Relaxed structures: P-4m2 AlInAs2(100) [zincblende (110)] on Pnma SrV2O6(001)

3 cells of AlInAs2(100) on 2 of SrV2O6(001), with [011] along [010]; the film is strained by +1.2% and −5.0% in the plane and +1.3% along its normal. The learned potential PET-MAD placed the film on the substrate, for up to three pairs of terminations. DFT then relaxed up to 6 Å on each side of the interface, with the rest of the substrate held and the rest of the film rigid, and the same atoms of each slab alone.

The interface (18 Al, 36 As, 18 In, 72 O, 12 Sr and 24 V atoms), relaxed in r2SCAN+rVV10:
180
Lattice="7.2916 0 0 0 9.6631 0 0 0 57.6" pbc="T T F"
O 0.914 5.756 6.884
O 4.56 5.756 6.884
O 2.735 7.846 7.283
O 6.38 7.846 7.283
V 0.914 7.253 7.594
V 4.559 7.253 7.594
O 0.912 9.375 7.616
O 4.558 9.375 7.616
O 2.737 1.723 7.651
O 6.383 1.723 7.651
V 2.74 0.059 8.034
V 6.386 0.059 8.034
Sr 0.911 3.503 8.074
Sr 4.557 3.503 8.074
O 0.914 6.96 9.183
O 4.56 6.96 9.183
O 2.736 4.526 9.539
O 6.382 4.526 9.539
O 2.739 9.489 9.667
O 6.385 9.489 9.667
O 0.914 2.119 10.085
O 4.56 2.119 10.085
V 2.733 4.864 11.156
V 6.379 4.864 11.156
Sr 0.913 8.419 11.191
Sr 4.559 8.419 11.191
O 2.736 6.506 11.392
O 6.382 6.506 11.392
O 0.912 4.525 11.622
O 4.558 4.525 11.622
V 0.91 2.475 11.654
V 4.556 2.475 11.654
O 2.735 2.96 11.94
O 6.381 2.96 11.94
O 0.911 0.998 12.462
O 4.557 0.998 12.462
O 2.734 8.665 13.02
O 6.38 8.665 13.02
O 0.911 6.711 13.566
O 4.557 6.711 13.566
O 2.734 5.145 13.857
O 6.38 5.145 13.857
V 2.734 7.193 13.855
V 6.38 7.193 13.855
O 0.911 3.147 14.069
O 4.557 3.147 14.069
Sr 2.734 1.269 14.259
Sr 6.38 1.269 14.259
V 0.911 4.801 14.323
V 4.557 4.801 14.323
O 2.734 7.565 15.431
O 6.38 7.565 15.431
O 0.911 0.264 15.803
O 4.557 0.264 15.803
O 0.911 5.096 15.948
O 4.557 5.096 15.948
O 2.734 2.733 16.319
O 6.38 2.733 16.319
V 0.911 9.632 17.427
V 4.557 9.632 17.427
Sr 2.734 6.101 17.491
Sr 6.38 6.101 17.491
O 0.911 7.979 17.682
O 4.557 7.979 17.682
O 2.734 0.314 17.893
O 6.38 0.314 17.893
V 2.734 2.361 17.895
V 6.38 2.361 17.895
O 0.911 1.88 18.184
O 4.557 1.88 18.184
O 2.734 3.834 18.73
O 6.38 3.834 18.73
O 0.911 5.83 19.288
O 4.557 5.83 19.288
O 2.738 7.785 19.843
O 6.378 7.789 19.829
V 0.911 7.301 20.125
V 4.56 7.298 20.109
O 0.912 9.332 20.183
O 4.559 9.374 20.158
O 2.665 1.67 20.456
O 6.451 1.67 20.453
Sr 4.558 3.542 20.537
Sr 0.913 3.625 20.54
V 2.741 0.015 20.66
V 6.378 0.016 20.652
O 0.897 6.931 21.687
O 4.575 6.925 21.674
O 2.756 4.612 21.966
O 6.366 4.624 21.957
O 2.762 9.318 22.263
O 6.36 9.317 22.258
O 4.555 2.21 22.602
V 6.343 4.834 23.597
V 2.77 4.869 23.599
Sr 4.593 8.158 23.773
Sr 0.897 8.294 23.772
O 0.925 4.41 23.927
O 2.672 6.525 23.93
O 4.557 4.64 24.008
O 6.475 6.467 24.023
O 0.922 1.139 24.077
V 4.559 2.336 24.22
O 6.357 3.045 24.447
O 2.783 3.048 24.479
O 4.53 0.775 24.741
V 0.954 2.63 24.727
O 0.872 2.524 26.406
As 2.387 5.821 27.136
As 7.221 9.015 27.116
As 4.854 2.667 27.216
Al 7.138 1.775 27.646
Al 4.499 4.903 27.941
Al 2.013 8.064 27.935
In 3.579 1.941 29.399
In 1.185 5.082 29.415
In 6.029 8.359 29.39
As 1.041 2.522 29.647
As 5.95 5.8 29.647
As 3.489 9.024 29.598
As 4.874 2.649 31.604
As 2.454 5.88 31.603
As 0.018 9.098 31.593
Al 7.208 1.856 31.692
Al 4.787 5.068 31.688
Al 2.361 8.303 31.673
In 3.575 1.896 33.746
As 1.044 2.547 33.743
In 1.144 5.117 33.746
As 5.905 5.768 33.743
In 6.005 8.338 33.746
As 3.475 8.989 33.743
Al 7.239 1.862 35.84
As 4.915 2.677 35.842
Al 4.809 5.083 35.84
As 2.485 5.898 35.842
Al 2.378 8.305 35.84
As 0.055 9.119 35.842
In 3.575 1.896 37.939
As 1.044 2.547 37.937
In 1.144 5.117 37.939
As 5.905 5.768 37.937
In 6.005 8.338 37.939
As 3.475 8.989 37.937
Al 7.239 1.862 40.033
As 4.915 2.677 40.035
Al 4.809 5.083 40.033
As 2.485 5.898 40.035
Al 2.378 8.305 40.033
As 0.055 9.119 40.035
In 3.575 1.896 42.132
As 1.044 2.547 42.13
In 1.144 5.117 42.132
As 5.905 5.768 42.13
In 6.005 8.338 42.132
As 3.475 8.989 42.13
Al 7.239 1.862 44.227
As 4.915 2.677 44.228
Al 4.809 5.083 44.227
As 2.485 5.898 44.228
Al 2.378 8.305 44.227
As 0.055 9.119 44.228
In 3.552 1.898 46.294
As 1.014 2.542 46.339
In 1.122 5.119 46.294
As 5.875 5.763 46.339
In 5.983 8.34 46.294
As 3.445 8.984 46.339
As 4.92 2.656 48.405
As 2.489 5.877 48.405
As 0.059 9.098 48.405
Al 7.252 1.845 48.489
Al 4.822 5.066 48.489
Al 2.391 8.287 48.489
In 3.2 1.649 50.033
In 0.77 4.87 50.033
In 5.631 8.091 50.033
As 0.853 2.412 50.71
As 5.714 5.633 50.71
As 3.284 8.854 50.71

The strained slab of P-4m2 AlInAs2(100) [zincblende (110)] alone (18 Al, 36 As and 18 In atoms), relaxed in r2SCAN+rVV10:
72
Lattice="7.2916 0 0 0 9.6631 0 0 0 38.4" pbc="T T F"
As 4.808 2.568 7.404
As 2.377 5.788 7.403
As 7.239 9.009 7.403
Al 6.91 1.606 8.191
Al 4.48 4.828 8.191
Al 2.05 8.048 8.191
In 3.619 1.895 9.68
In 1.188 5.116 9.68
In 6.049 8.337 9.68
As 1.077 2.545 9.886
As 5.939 5.766 9.886
As 3.508 8.988 9.886
As 4.891 2.641 11.88
As 2.46 5.862 11.88
As 0.029 9.083 11.88
Al 7.229 1.842 11.953
Al 4.798 5.063 11.953
Al 2.368 8.284 11.953
In 3.581 1.883 14.019
As 1.05 2.535 14.017
In 1.15 5.104 14.019
As 5.911 5.756 14.017
In 6.011 8.325 14.019
As 3.481 8.977 14.017
Al 7.245 1.85 16.113
As 4.921 2.665 16.115
Al 4.814 5.071 16.113
As 2.491 5.886 16.115
Al 2.384 8.292 16.113
As 0.06 9.107 16.115
In 3.581 1.883 18.212
As 1.05 2.535 18.21
In 1.15 5.104 18.212
As 5.911 5.756 18.21
In 6.011 8.325 18.212
As 3.481 8.977 18.21
Al 7.245 1.85 20.307
As 4.921 2.665 20.309
Al 4.814 5.071 20.307
As 2.491 5.886 20.309
Al 2.384 8.292 20.307
As 0.06 9.107 20.309
In 3.581 1.883 22.406
As 1.05 2.535 22.403
In 1.15 5.104 22.406
As 5.911 5.756 22.403
In 6.011 8.325 22.406
As 3.481 8.977 22.403
Al 7.245 1.85 24.5
As 4.921 2.665 24.502
Al 4.814 5.071 24.5
As 2.491 5.886 24.502
Al 2.384 8.292 24.5
As 0.06 9.107 24.502
In 3.558 1.886 26.568
As 1.02 2.53 26.612
In 1.127 5.107 26.568
As 5.881 5.751 26.612
In 5.988 8.328 26.568
As 3.45 8.972 26.612
As 4.925 2.644 28.678
As 2.495 5.865 28.678
As 0.064 9.086 28.678
Al 7.258 1.833 28.762
Al 4.828 5.054 28.762
Al 2.397 8.275 28.762
In 3.206 1.636 30.306
In 0.775 4.857 30.306
In 5.636 8.078 30.306
As 0.859 2.4 30.983
As 5.72 5.621 30.983
As 3.289 8.842 30.983

The interface (18 Al, 36 As, 18 In, 72 O, 12 Sr and 24 V atoms), relaxed in r2SCAN+rVV10:
180
Lattice="7.2916 0 0 0 9.6631 0 0 0 57.6" pbc="T T F"
O 0.914 5.756 7.068
O 4.56 5.756 7.068
O 2.735 7.846 7.467
O 6.38 7.846 7.467
O 2.737 1.723 7.835
O 6.383 1.723 7.835
V 0.914 7.253 7.777
V 4.559 7.253 7.777
O 0.912 9.375 7.8
O 4.558 9.375 7.8
V 2.74 0.059 8.218
V 6.386 0.059 8.218
Sr 0.911 3.503 8.258
Sr 4.557 3.503 8.258
O 0.914 6.96 9.366
O 4.56 6.96 9.366
O 2.736 4.526 9.723
O 6.382 4.526 9.723
O 2.739 9.489 9.851
O 6.385 9.489 9.851
O 0.914 2.119 10.269
O 4.56 2.119 10.269
V 2.733 4.864 11.34
V 6.379 4.864 11.34
Sr 0.913 8.419 11.374
Sr 4.559 8.419 11.374
O 2.736 6.506 11.576
O 6.382 6.506 11.576
V 0.91 2.475 11.838
V 4.556 2.475 11.838
O 0.912 4.525 11.806
O 4.558 4.525 11.806
O 2.735 2.96 12.124
O 6.381 2.96 12.124
O 0.911 0.998 12.646
O 4.557 0.998 12.646
O 2.734 8.665 13.204
O 6.38 8.665 13.204
O 0.911 6.711 13.75
O 4.557 6.711 13.75
O 2.734 5.145 14.041
O 6.38 5.145 14.041
V 2.734 7.193 14.039
V 6.38 7.193 14.039
O 0.911 3.147 14.253
O 4.557 3.147 14.253
Sr 2.734 1.269 14.443
Sr 6.38 1.269 14.443
V 0.911 4.801 14.507
V 4.557 4.801 14.507
O 2.734 7.565 15.615
O 6.38 7.565 15.615
O 0.911 0.264 15.986
O 4.557 0.264 15.986
O 0.911 5.096 16.132
O 4.557 5.096 16.132
O 2.734 2.733 16.503
O 6.38 2.733 16.503
V 0.911 9.632 17.611
V 4.557 9.632 17.611
Sr 2.734 6.101 17.675
Sr 6.38 6.101 17.675
O 0.911 7.979 17.865
O 4.557 7.979 17.865
O 2.734 0.314 18.077
O 6.38 0.314 18.077
V 2.734 2.361 18.079
V 6.38 2.361 18.079
O 0.911 1.88 18.368
O 4.557 1.88 18.368
O 2.734 3.834 18.914
O 6.38 3.834 18.914
O 0.911 5.83 19.472
O 4.557 5.83 19.472
O 2.734 7.781 20.023
O 6.379 7.79 20.003
V 0.911 7.3 20.299
V 4.556 7.303 20.296
O 0.916 9.349 20.326
O 4.55 9.352 20.332
O 6.391 1.653 20.504
O 2.726 1.676 20.581
Sr 0.898 3.539 20.727
Sr 4.563 3.606 20.704
V 2.731 0.029 20.809
V 6.379 0.019 20.79
O 4.575 6.946 21.864
O 0.892 6.961 21.872
O 2.684 4.723 22.107
O 6.426 4.658 22.213
O 2.724 9.368 22.429
O 6.381 9.358 22.414
O 4.77 2.14 22.667
O 0.691 2.013 22.823
V 2.725 4.913 23.741
V 6.368 4.902 23.841
Sr 0.908 8.337 23.927
Sr 4.562 8.362 23.897
O 4.545 4.544 24.142
O 2.763 6.555 24.146
V 4.523 2.444 24.231
O 6.355 6.542 24.196
V 0.916 2.464 24.346
O 2.714 2.998 24.29
O 0.908 4.508 24.27
O 6.358 3.039 24.847
O 4.281 0.966 24.916
O 1.129 1.036 25.258
As 1.204 7.142 26.996
As 5.953 0.374 27.137
As 3.552 3.787 27.117
In 5.98 2.933 27.334
In 1.179 0.056 27.425
In 3.529 6.268 27.628
As 0.295 4.016 29.134
Al 0.227 6.462 29.164
As 2.752 0.823 29.314
Al 2.648 3.235 29.299
As 5.183 7.229 29.335
Al 5.072 9.643 29.336
In 6.278 3.295 31.313
As 1.25 7.094 31.341
In 1.369 0.01 31.378
As 6.147 0.715 31.411
As 3.72 3.887 31.406
In 3.784 6.45 31.412
As 2.716 0.797 33.472
Al 2.609 3.203 33.47
As 0.286 4.018 33.472
Al 0.179 6.424 33.47
As 5.147 7.239 33.472
Al 5.04 9.645 33.47
In 1.376 0.015 35.569
As 6.137 0.667 35.567
In 6.237 3.236 35.569
As 3.706 3.888 35.567
In 3.806 6.457 35.569
As 1.276 7.109 35.567
As 2.716 0.797 37.665
Al 2.609 3.203 37.664
As 0.286 4.018 37.665
Al 0.179 6.424 37.664
As 5.147 7.239 37.665
Al 5.04 9.645 37.664
In 1.376 0.015 39.763
As 6.137 0.667 39.76
In 6.237 3.236 39.763
As 3.706 3.888 39.76
In 3.806 6.457 39.763
As 1.276 7.109 39.76
As 2.716 0.797 41.859
Al 2.609 3.203 41.857
As 0.286 4.018 41.859
Al 0.179 6.424 41.857
As 5.147 7.239 41.859
Al 5.04 9.645 41.857
In 1.376 0.015 43.956
As 6.137 0.667 43.954
In 6.237 3.236 43.956
As 3.706 3.888 43.954
In 3.806 6.457 43.956
As 1.276 7.109 43.954
Al 2.593 3.191 46.017
Al 0.162 6.412 46.017
Al 5.023 9.633 46.017
As 2.692 0.775 46.085
As 0.262 3.996 46.085
As 5.122 7.217 46.085
As 6.163 0.674 48.077
As 3.733 3.896 48.077
As 1.302 7.117 48.077
In 1.414 0.023 48.285
In 6.275 3.244 48.285
In 3.844 6.465 48.285
Al 2.282 2.955 49.773
Al 7.143 6.176 49.773
Al 4.713 9.397 49.773
As 2.614 0.698 50.554
As 0.183 3.919 50.554
As 5.044 7.14 50.554

The strained slab of P-4m2 AlInAs2(100) [zincblende (110)] alone (18 Al, 36 As and 18 In atoms), relaxed in r2SCAN+rVV10:
72
Lattice="7.2916 0 0 0 9.6631 0 0 0 38.4" pbc="T T F"
As 5.93 0.538 7.416
As 3.499 3.759 7.416
As 1.069 6.98 7.416
In 5.857 3 8.07
In 3.426 6.221 8.07
In 0.996 9.442 8.069
Al 2.611 3.195 9.638
Al 0.18 6.417 9.638
Al 5.041 9.637 9.638
As 2.703 0.777 9.718
As 0.273 3.998 9.718
As 5.134 7.219 9.718
In 1.337 0.014 11.825
As 6.089 0.658 11.789
In 6.199 3.235 11.825
As 3.659 3.879 11.789
In 3.768 6.456 11.825
As 1.228 7.1 11.789
As 2.695 0.792 13.901
Al 2.588 3.199 13.899
As 0.264 4.013 13.901
Al 0.157 6.42 13.899
As 5.125 7.234 13.901
Al 5.018 9.64 13.899
In 1.354 0.011 15.998
As 6.115 0.662 15.995
In 6.215 3.232 15.998
As 3.684 3.883 15.995
In 3.784 6.453 15.998
As 1.254 7.104 15.995
As 2.695 0.792 18.094
Al 2.588 3.199 18.092
As 0.264 4.013 18.094
Al 0.157 6.42 18.092
As 5.125 7.234 18.094
Al 5.018 9.64 18.092
In 1.354 0.011 20.191
As 6.115 0.662 20.189
In 6.215 3.232 20.191
As 3.684 3.883 20.189
In 3.784 6.453 20.191
As 1.254 7.104 20.189
As 2.695 0.792 22.287
Al 2.588 3.199 22.285
As 0.264 4.013 22.287
Al 0.157 6.42 22.285
As 5.125 7.234 22.287
Al 5.018 9.64 22.285
In 1.354 0.011 24.384
As 6.115 0.662 24.382
In 6.215 3.232 24.384
As 3.684 3.883 24.382
In 3.784 6.453 24.384
As 1.254 7.104 24.382
Al 2.571 3.186 26.446
Al 0.141 6.407 26.446
Al 5.002 9.628 26.446
As 2.67 0.77 26.514
As 0.24 3.991 26.514
As 5.101 7.212 26.514
As 6.142 0.67 28.506
As 3.711 3.891 28.506
As 1.281 7.112 28.506
In 1.392 0.018 28.714
In 6.253 3.24 28.714
In 3.823 6.46 28.714
Al 2.261 2.95 30.201
Al 7.122 6.171 30.201
Al 4.691 9.392 30.201
As 2.592 0.693 30.983
As 0.162 3.914 30.983
As 5.023 7.135 30.983
